Relaxed surfaces of ZnSeCaO (P63mc)

Miller indices refer to the conventional cell with roughly a = 3.9 Å, c = 11.5 Å. A slab's termination, or an adsorbate's site, needn't be the most stable one. Unless it was free, the lattice is the bulk crystal's, which may come from another functional.

A (10-14) slab (10 Ca, 10 O, 10 Se and 10 Zn atoms), relaxed in r2SCAN with the first 15 atoms held:
40
Lattice="3.8621 0 0 0 17.6945 0 0 0 25.9649" pbc="T T F"
Zn 1.931 5.046 11.134
Zn 1.931 13.893 11.134
Se 0 15.398 11.17
O 0 1.274 11.888
O 0 10.122 11.888
Ca 1.931 0.036 12.161
Se 0 4.865 12.629
Ca 0 8.04 12.891
Zn 0 2.517 13.323
Zn 0 11.364 13.323
Se 1.931 12.869 13.359
O 1.931 7.593 14.077
O 1.931 16.44 14.077
Ca 0 15.202 14.35
Se 1.931 2.336 14.818
O 0 6.183 7.675
Ca 1.931 5.35 8.028
Se 0 10.03 8.18
Se 1.931 0.398 8.657
Zn 0 7.746 8.722
Ca 0 12.61 8.723
Zn 0 17.046 9.45
O 1.931 3.764 9.692
O 1.931 12.645 9.742
Ca 0 2.67 10.1
Se 1.931 7.353 10.383
Ca 1.931 10.3 10.554
Ca 1.931 5.505 15.085
Se 0 10.335 15.547
Zn 1.931 0.007 15.553
Zn 1.931 8.66 15.664
O 0 5.332 16.099
Ca 1.931 12.455 16.237
O 0 13.777 16.324
Se 0 17.491 17.114
Ca 0 3.431 17.437
Zn 0 15.235 17.437
Zn 0 6.6 17.469
Se 1.931 7.918 17.943
O 1.931 3.917 18.136
